Relaxed structures from a DFT study of Ar on Mo's site at the 1/2⟨111⟩ edge dislocation in Mo (Im-3m)

They can include metastable forms and reference structures, such as a clean host or a free molecule. Learned potentials proposed many of the starting structures, and made any amorphous part.

The defect in the dipole's cell (ArMo608), relaxed in PBEsol with the first 427 atoms held:
609
Lattice="39.4671 0 0 0.48 30.9928 -2.5555 0 0 7.6665" pbc="T T T"
Mo 0.737 15.525 -1.279
Mo 19.166 15.548 -1.276
Mo 3.352 15.666 -1.283
Mo 16.553 15.688 -1.271
Mo 5.978 15.79 -1.285
Mo 13.926 15.808 -1.269
Mo 8.623 15.868 -1.281
Mo 11.278 15.875 -1.274
Mo 3.249 20.169 -1.292
Mo 16.651 20.191 -1.264
Mo 5.921 20.255 -1.288
Mo 8.605 20.305 -1.281
Mo 11.294 20.31 -1.274
Mo 13.979 20.27 -1.267
Mo 19.516 24.539 -1.283
Mo 39.84 24.508 -1.276
Mo 3.116 24.606 -1.279
Mo 16.776 24.633 -1.279
Mo 5.853 24.684 -1.278
Mo 8.585 24.732 -1.278
Mo 11.314 24.739 -1.277
Mo 14.043 24.704 -1.277
Mo 22.545 28.731 -1.287
Mo 36.798 28.696 -1.271
Mo 39.632 28.833 -1.274
Mo 19.711 28.874 -1.284
Mo 2.982 28.958 -1.275
Mo 16.897 29.002 -1.282
Mo 5.782 29.067 -1.276
Mo 8.563 29.141 -1.276
Mo 14.105 29.103 -1.283
Mo 11.332 29.156 -1.281
Mo 7.921 9.15 -0.061
Mo 0.536 0.027 -0.001
Mo 17.433 0.123 -0.001
Mo 3.369 0.162 -0.002
Mo 6.193 0.287 -0.003
Mo 14.602 0.259 -0.001
Mo 8.998 0.365 -0.001
Mo 11.792 0.355 -0.001
Mo 26 4.092 0.002
Mo 28.751 4.053 -0.001
Mo 31.499 4.063 -0.003
Mo 34.255 4.121 -0.004
Mo 23.237 4.174 0.003
Mo 37.024 4.211 -0.005
Mo 0.342 4.321 -0.009
Mo 20.457 4.281 0.006
Mo 3.151 4.448 -0.015
Mo 17.654 4.41 0.012
Mo 6.005 4.602 -0.018
Mo 14.806 4.567 0.015
Mo 11.882 4.737 0
Mo 8.942 4.756 -0.001
Mo 26.061 8.509 -0.007
Mo 28.769 8.474 -0.003
Mo 31.477 8.481 0.001
Mo 34.185 8.527 0.005
Mo 23.36 8.578 -0.009
Mo 36.887 8.604 0.007
Mo 20.668 8.673 -0.008
Mo 39.581 8.703 0.005
Mo 2.783 8.817 0
Mo 17.996 8.785 -0.003
Mo 15.368 8.926 0.015
Mo 5.402 8.957 -0.021
Mo 10.372 9.237 0.008
Mo 20.845 13.179 -0.012
Mo 39.395 13.207 0.009
Mo 2.541 13.349 0.006
Mo 18.233 13.32 -0.008
Mo 5.145 13.5 0.004
Mo 15.631 13.474 -0.004
Mo 7.76 13.626 0.002
Mo 13.021 13.609 -0.001
Mo 10.391 13.67 0
Mo 2.426 17.883 -0.013
Mo 18.353 17.864 0.012
Mo 5.066 17.995 -0.012
Mo 15.719 17.981 0.014
Mo 7.724 18.072 -0.007
Mo 10.396 18.096 0.002
Mo 13.065 18.064 0.01
Mo 2.286 22.367 -0.008
Mo 15.813 22.448 0.007
Mo 18.508 22.36 0.006
Mo 4.986 22.452 -0.007
Mo 7.693 22.509 -0.004
Mo 10.401 22.529 0.001
Mo 13.109 22.507 0.004
Mo 38.8 26.642 0.008
Mo 2.124 26.756 0.004
Mo 18.688 26.756 -0.007
Mo 4.898 26.854 0.002
Mo 7.657 26.924 0.001
Mo 10.407 26.95 0
Mo 13.156 26.926 -0.003
Mo 15.914 26.857 -0.004
Mo 30.145 30.628 -0.002
Mo 27.348 30.669 -0.003
Mo 32.944 30.681 0
Mo 24.531 30.783 -0.001
Mo 35.763 30.797 -0.001
Mo 21.696 30.924 -0.001
Mo 38.594 30.931 -0.001
Mo 12.836 9.119 0.058
Mo 4.847 6.682 1.25
Mo 7.726 6.818 1.226
Mo 30.587 1.847 1.276
Mo 25.041 1.926 1.281
Mo 27.819 1.855 1.279
Mo 33.362 1.905 1.274
Mo 22.242 2.038 1.281
Mo 36.157 2.006 1.274
Mo 38.969 2.127 1.272
Mo 19.421 2.17 1.283
Mo 2.33 2.26 1.269
Mo 16.58 2.319 1.285
Mo 5.179 2.408 1.269
Mo 8.033 2.543 1.271
Mo 13.721 2.477 1.281
Mo 10.875 2.571 1.279
Mo 25.12 6.316 1.276
Mo 27.85 6.268 1.276
Mo 30.578 6.262 1.276
Mo 33.309 6.298 1.277
Mo 22.385 6.396 1.278
Mo 36.044 6.367 1.277
Mo 19.643 6.496 1.283
Mo 38.785 6.46 1.275
Mo 2.066 6.567 1.267
Mo 16.886 6.612 1.296
Mo 14.068 6.742 1.31
Mo 11.056 6.852 1.3
Mo 22.534 10.842 1.262
Mo 38.594 10.906 1.29
Mo 1.764 11.03 1.288
Mo 19.887 10.957 1.265
Mo 17.268 11.093 1.27
Mo 4.369 11.178 1.281
Mo 14.681 11.264 1.281
Mo 6.945 11.353 1.271
Mo 12.107 11.42 1.286
Mo 9.524 11.462 1.274
Mo 1.608 15.573 1.275
Mo 17.425 15.642 1.284
Mo 4.225 15.71 1.271
Mo 6.857 15.822 1.271
Mo 14.804 15.772 1.287
Mo 9.509 15.879 1.276
Mo 12.163 15.86 1.284
Mo 1.477 20.097 1.264
Mo 4.138 20.201 1.263
Mo 14.872 20.248 1.29
Mo 17.538 20.157 1.291
Mo 6.814 20.276 1.27
Mo 9.502 20.311 1.276
Mo 12.19 20.302 1.284
Mo 1.288 24.542 1.279
Mo 4.029 24.635 1.277
Mo 17.689 24.604 1.276
Mo 6.765 24.704 1.276
Mo 9.495 24.739 1.278
Mo 12.223 24.732 1.278
Mo 14.953 24.684 1.278
Mo 23.495 28.68 1.269
Mo 37.745 28.743 1.284
Mo 20.653 28.828 1.27
Mo 1.106 28.876 1.282
Mo 3.917 28.997 1.28
Mo 17.833 28.961 1.272
Mo 6.712 29.097 1.28
Mo 12.255 29.145 1.275
Mo 15.033 29.074 1.272
Mo 9.486 29.154 1.278
Mo 37.95 4.246 2.55
Mo 1.275 4.361 2.545
Mo 4.096 4.495 2.539
Mo 6.971 4.659 2.537
Mo 26.964 8.493 2.55
Mo 21.564 8.639 2.547
Mo 24.26 8.552 2.547
Mo 6.254 9.014 2.521
Mo 8.748 9.203 2.507
Mo 19.102 13.271 2.546
Mo 3.303 17.923 2.542
Mo 5.95 18.025 2.544
Mo 3.185 22.398 2.547
Mo 5.887 22.475 2.549
Mo 19.617 26.718 2.547
Mo 1.48 0.072 2.554
Mo 18.378 0.075 2.554
Mo 4.312 0.206 2.554
Mo 15.544 0.216 2.554
Mo 7.13 0.321 2.553
Mo 12.727 0.331 2.556
Mo 9.93 0.373 2.554
Mo 24.16 4.143 2.558
Mo 26.917 4.074 2.557
Mo 29.666 4.051 2.554
Mo 32.417 4.078 2.552
Mo 35.176 4.148 2.552
Mo 21.386 4.243 2.561
Mo 18.592 4.365 2.566
Mo 15.761 4.51 2.57
Mo 12.871 4.684 2.567
Mo 9.923 4.78 2.555
Mo 29.671 8.472 2.554
Mo 32.38 8.492 2.558
Mo 35.087 8.55 2.561
Mo 37.787 8.635 2.562
Mo 1.008 8.739 2.56
Mo 18.882 8.746 2.551
Mo 3.665 8.86 2.552
Mo 16.235 8.876 2.562
Mo 13.665 9.045 2.599
Mo 11.18 9.222 2.593
Mo 0.801 13.253 2.564
Mo 3.409 13.399 2.561
Mo 16.498 13.422 2.551
Mo 6.015 13.547 2.559
Mo 13.892 13.569 2.553
Mo 8.635 13.652 2.557
Mo 11.269 13.661 2.556
Mo 16.6 17.945 2.569
Mo 13.952 18.041 2.567
Mo 8.614 18.086 2.55
Mo 11.287 18.092 2.56
Mo 16.712 22.421 2.562
Mo 8.596 22.52 2.553
Mo 11.304 22.526 2.557
Mo 14.012 22.491 2.56
Mo 39.732 26.682 2.562
Mo 3.05 26.791 2.558
Mo 16.837 26.826 2.55
Mo 5.819 26.882 2.557
Mo 8.574 26.938 2.556
Mo 11.323 26.948 2.554
Mo 14.074 26.907 2.552
Mo 28.282 30.645 2.554
Mo 31.076 30.636 2.555
Mo 25.472 30.74 2.554
Mo 33.881 30.716 2.556
Mo 36.706 30.841 2.555
Mo 22.642 30.876 2.555
Mo 39.539 30.976 2.555
Mo 28.742 1.844 3.833
Mo 25.969 1.896 3.836
Mo 31.511 1.86 3.83
Mo 34.292 1.935 3.829
Mo 23.177 1.997 3.836
Mo 37.092 2.045 3.829
Mo 20.364 2.124 3.837
Mo 0.443 2.17 3.827
Mo 3.277 2.308 3.824
Mo 17.53 2.267 3.84
Mo 14.674 2.425 3.839
Mo 6.132 2.458 3.825
Mo 8.98 2.568 3.826
Mo 11.822 2.555 3.837
Mo 26.031 6.296 3.831
Mo 28.759 6.262 3.831
Mo 31.488 6.269 3.831
Mo 34.22 6.318 3.832
Mo 23.297 6.366 3.832
Mo 36.957 6.397 3.832
Mo 0.233 6.494 3.828
Mo 20.558 6.461 3.835
Mo 2.987 6.605 3.816
Mo 17.809 6.572 3.845
Mo 5.788 6.724 3.801
Mo 8.73 6.847 3.791
Mo 36.823 10.834 3.845
Mo 20.767 10.916 3.819
Mo 39.476 10.945 3.845
Mo 18.138 11.045 3.824
Mo 2.636 11.076 3.842
Mo 5.231 11.236 3.833
Mo 15.54 11.203 3.832
Mo 7.805 11.399 3.826
Mo 12.967 11.376 3.841
Mo 10.387 11.468 3.835
Mo 2.48 15.62 3.828
Mo 18.296 15.595 3.837
Mo 15.679 15.732 3.841
Mo 5.101 15.752 3.825
Mo 7.739 15.848 3.828
Mo 13.045 15.837 3.841
Mo 10.394 15.881 3.835
Mo 2.362 20.134 3.819
Mo 18.423 20.121 3.846
Mo 5.028 20.23 3.821
Mo 15.762 20.221 3.846
Mo 7.709 20.293 3.827
Mo 10.398 20.313 3.834
Mo 13.085 20.288 3.841
Mo 2.202 24.575 3.833
Mo 18.602 24.572 3.83
Mo 4.942 24.661 3.832
Mo 7.675 24.72 3.832
Mo 10.405 24.741 3.833
Mo 13.133 24.72 3.833
Mo 15.864 24.66 3.832
Mo 35.848 28.646 3.84
Mo 21.598 28.781 3.825
Mo 38.689 28.789 3.839
Mo 2.045 28.918 3.836
Mo 18.771 28.919 3.827
Mo 4.851 29.034 3.835
Mo 15.964 29.04 3.828
Mo 7.638 29.122 3.835
Mo 13.179 29.128 3.829
Mo 10.409 29.159 3.832
Mo 15.018 6.695 3.86
Mo 12.106 6.833 3.881
Mo 19.324 0.027 5.11
Mo 2.425 0.117 5.11
Mo 5.254 0.248 5.109
Mo 16.488 0.17 5.109
Mo 8.065 0.348 5.109
Mo 13.663 0.298 5.111
Mo 10.86 0.369 5.109
Mo 25.081 4.116 5.113
Mo 27.834 4.061 5.111
Mo 30.582 4.054 5.108
Mo 33.335 4.097 5.107
Mo 22.313 4.207 5.115
Mo 36.099 4.179 5.106
Mo 19.526 4.322 5.119
Mo 38.878 4.283 5.103
Mo 2.211 4.403 5.099
Mo 5.047 4.546 5.093
Mo 16.71 4.458 5.126
Mo 13.843 4.626 5.127
Mo 7.948 4.712 5.099
Mo 10.895 4.772 5.108
Mo 25.16 8.528 5.103
Mo 27.866 8.482 5.106
Mo 30.574 8.474 5.11
Mo 33.283 8.508 5.114
Mo 22.462 8.607 5.102
Mo 35.988 8.576 5.117
Mo 19.774 8.708 5.104
Mo 38.685 8.668 5.117
Mo 1.898 8.776 5.114
Mo 17.114 8.829 5.112
Mo 4.54 8.907 5.101
Mo 14.512 8.981 5.139
Mo 7.095 9.082 5.061
Mo 9.574 9.234 5.087
Mo 19.972 13.224 5.099
Mo 38.521 13.163 5.121
Mo 1.672 13.3 5.119
Mo 4.277 13.45 5.115
Mo 17.365 13.37 5.104
Mo 14.762 13.523 5.107
Mo 6.886 13.59 5.114
Mo 12.146 13.64 5.111
Mo 9.513 13.667 5.112
Mo 1.55 17.84 5.099
Mo 17.478 17.906 5.124
Mo 4.184 17.96 5.098
Mo 14.837 18.013 5.123
Mo 6.836 18.051 5.101
Mo 9.504 18.094 5.109
Mo 12.177 18.081 5.118
Mo 1.388 22.334 5.103
Mo 4.085 22.426 5.103
Mo 17.611 22.392 5.118
Mo 6.79 22.494 5.105
Mo 9.499 22.527 5.11
Mo 12.207 22.519 5.113
Mo 14.913 22.471 5.117
Mo 1.196 26.72 5.116
Mo 20.548 26.677 5.101
Mo 3.974 26.824 5.113
Mo 17.761 26.792 5.105
Mo 6.739 26.905 5.112
Mo 9.491 26.947 5.111
Mo 12.239 26.94 5.108
Mo 14.993 26.884 5.107
Mo 29.214 30.631 5.111
Mo 26.411 30.701 5.109
Mo 32.009 30.654 5.112
Mo 23.587 30.829 5.11
Mo 34.821 30.755 5.111
Mo 37.65 30.886 5.111
Mo 20.75 30.972 5.11
Mo 12.011 9.179 5.168
Mo 6.746 6.771 6.35
Mo 29.665 1.842 6.388
Mo 26.895 1.872 6.391
Mo 32.435 1.88 6.385
Mo 24.11 1.959 6.391
Mo 35.223 1.969 6.385
Mo 21.304 2.08 6.392
Mo 38.03 2.085 6.383
Mo 1.385 2.214 6.382
Mo 18.477 2.218 6.394
Mo 4.227 2.357 6.38
Mo 15.628 2.372 6.396
Mo 7.084 2.505 6.384
Mo 12.77 2.521 6.391
Mo 9.927 2.575 6.386
Mo 24.209 6.34 6.387
Mo 26.94 6.28 6.386
Mo 29.668 6.26 6.387
Mo 32.398 6.281 6.387
Mo 35.132 6.341 6.387
Mo 21.472 6.427 6.389
Mo 37.871 6.428 6.387
Mo 1.149 6.53 6.381
Mo 18.727 6.533 6.397
Mo 3.913 6.644 6.367
Mo 15.956 6.653 6.412
Mo 13.098 6.794 6.433
Mo 9.837 6.851 6.375
Mo 21.649 10.878 6.373
Mo 37.71 10.868 6.401
Mo 0.888 10.987 6.401
Mo 19.011 11 6.377
Mo 3.505 11.125 6.396
Mo 16.403 11.146 6.383
Mo 6.089 11.297 6.385
Mo 13.826 11.325 6.396
Mo 8.665 11.438 6.381
Mo 11.248 11.452 6.396
Mo 27.106 19.625 -1.292
Mo 32.261 19.609 -1.266
Ar 29.684 19.655 -1.285
Mo 24.553 19.791 -1.277
Mo 34.814 19.767 -1.28
Mo 37.435 19.928 -1.288
Mo 21.932 19.953 -1.27
Mo 0.59 20.057 -1.291
Mo 19.31 20.082 -1.266
Mo 27.982 24.186 -1.302
Mo 31.344 24.174 -1.264
Mo 25.059 24.304 -1.307
Mo 22.267 24.426 -1.293
Mo 37.086 24.397 -1.262
Mo 28.255 28.445 -1.283
Mo 31.095 28.435 -1.274
Mo 33.946 28.548 -1.273
Mo 25.401 28.575 -1.285
Mo 34.287 24.28 -1.248
Mo 26.423 21.949 -0.055
Mo 28.786 12.907 -0.007
Mo 31.46 12.912 0.003
Mo 26.122 12.961 -0.009
Mo 34.124 12.976 0.007
Mo 23.471 13.054 -0.014
Mo 36.768 13.081 0.011
Mo 28.804 17.318 0.011
Mo 31.448 17.323 0.005
Mo 26.189 17.436 0.002
Mo 34.059 17.456 -0.003
Mo 23.58 17.576 0.002
Mo 36.657 17.612 -0.01
Mo 20.971 17.727 0.008
Mo 39.27 17.749 -0.01
Mo 28.903 21.776 -0.038
Mo 33.824 21.993 0.042
Mo 23.843 22.122 -0.013
Mo 36.407 22.136 0.001
Mo 21.191 22.253 0.003
Mo 39.064 22.264 -0.005
Mo 30.156 26.222 -0.004
Mo 27.209 26.318 -0.009
Mo 33.106 26.347 0.015
Mo 24.314 26.489 -0.017
Mo 35.981 26.508 0.015
Mo 21.483 26.633 -0.012
Mo 31.338 21.873 0.103
Mo 29.016 24.128 1.247
Mo 26.005 24.258 1.237
Mo 25.199 10.75 1.263
Mo 27.882 10.699 1.271
Mo 30.57 10.687 1.277
Mo 33.258 10.726 1.286
Mo 35.935 10.801 1.29
Mo 30.566 15.111 1.283
Mo 25.268 15.229 1.266
Mo 27.914 15.15 1.261
Mo 33.211 15.179 1.29
Mo 35.845 15.294 1.283
Mo 22.647 15.357 1.271
Mo 38.462 15.432 1.278
Mo 20.036 15.499 1.277
Mo 30.544 19.537 1.277
Mo 27.948 19.568 1.323
Mo 25.386 19.733 1.278
Mo 33.111 19.658 1.276
Mo 35.693 19.824 1.275
Mo 22.806 19.905 1.276
Mo 20.184 20.041 1.29
Mo 38.304 19.973 1.267
Mo 32.355 24.192 1.326
Mo 35.229 24.322 1.304
Mo 23.189 24.386 1.256
Mo 38.007 24.434 1.287
Mo 20.431 24.502 1.27
Mo 29.2 28.429 1.275
Mo 26.354 28.523 1.273
Mo 32.042 28.461 1.282
Mo 34.897 28.596 1.283
Mo 27.004 12.93 2.546
Mo 24.352 13.017 2.541
Mo 21.718 13.135 2.542
Mo 32.32 17.364 2.547
Mo 37.528 17.656 2.548
Mo 0.675 17.796 2.544
Mo 27.228 21.893 2.468
Mo 24.701 22.072 2.532
Mo 0.49 22.299 2.549
Mo 31.136 26.248 2.55
Mo 25.27 26.433 2.538
Mo 22.422 26.588 2.54
Mo 29.677 12.91 2.553
Mo 32.351 12.925 2.56
Mo 35.007 13.007 2.566
Mo 37.646 13.121 2.566
Mo 29.681 17.323 2.553
Mo 27.042 17.376 2.56
Mo 24.439 17.526 2.558
Mo 34.926 17.507 2.55
Mo 21.839 17.679 2.561
Mo 19.228 17.82 2.566
Mo 29.691 21.748 2.553
Mo 32.145 21.873 2.647
Mo 34.666 22.047 2.581
Mo 22.077 22.212 2.555
Mo 37.286 22.185 2.555
Mo 19.405 22.326 2.561
Mo 28.2 26.262 2.558
Mo 34.074 26.405 2.572
Mo 36.925 26.555 2.569
Mo 26.093 10.73 3.82
Mo 28.78 10.688 3.829
Mo 31.467 10.697 3.835
Mo 34.154 10.745 3.843
Mo 23.42 10.807 3.818
Mo 28.791 15.114 3.823
Mo 31.443 15.145 3.845
Mo 26.148 15.19 3.817
Mo 34.093 15.217 3.842
Mo 23.519 15.309 3.825
Mo 36.718 15.339 3.837
Mo 20.906 15.452 3.831
Mo 39.334 15.478 3.833
Mo 28.82 19.543 3.829
Mo 31.419 19.555 3.783
Mo 26.256 19.677 3.833
Mo 33.982 19.71 3.832
Mo 23.674 19.85 3.835
Mo 36.561 19.88 3.833
Mo 21.063 19.998 3.842
Mo 39.183 20.016 3.819
Mo 26.983 24.21 3.784
Mo 24.12 24.347 3.806
Mo 21.347 24.464 3.823
Mo 38.925 24.472 3.839
Mo 30.149 28.426 3.833
Mo 27.306 28.478 3.827
Mo 32.993 28.5 3.836
Mo 24.448 28.626 3.825
Mo 30.285 24.127 3.854
Mo 33.338 24.235 3.876
Mo 36.162 24.358 3.855
Mo 28.032 21.887 5.006
Mo 27.894 12.916 5.103
Mo 30.568 12.905 5.112
Mo 25.233 12.984 5.099
Mo 33.234 12.954 5.115
Mo 35.889 13.042 5.121
Mo 22.594 13.094 5.097
Mo 27.914 17.331 5.103
Mo 30.556 17.314 5.096
Mo 33.174 17.42 5.106
Mo 25.305 17.473 5.111
Mo 22.71 17.634 5.118
Mo 35.787 17.555 5.107
Mo 38.398 17.703 5.102
Mo 20.099 17.773 5.119
Mo 30.47 21.76 5.148
Mo 25.545 22.019 5.072
Mo 35.521 22.096 5.125
Mo 22.957 22.162 5.11
Mo 38.171 22.226 5.107
Mo 20.298 22.291 5.114
Mo 29.182 26.228 5.112
Mo 32.13 26.298 5.117
Mo 26.235 26.372 5.094
Mo 23.365 26.54 5.095
Mo 35.03 26.458 5.127
Mo 37.864 26.599 5.122
Mo 32.947 21.924 5.17
Mo 26.986 10.71 6.38
Mo 29.675 10.687 6.386
Mo 32.364 10.707 6.392
Mo 24.311 10.78 6.373
Mo 35.043 10.774 6.4
Mo 29.678 15.115 6.386
Mo 32.336 15.146 6.396
Mo 27.022 15.153 6.377
Mo 24.392 15.267 6.379
Mo 34.97 15.253 6.395
Mo 21.775 15.404 6.384
Mo 37.591 15.385 6.391
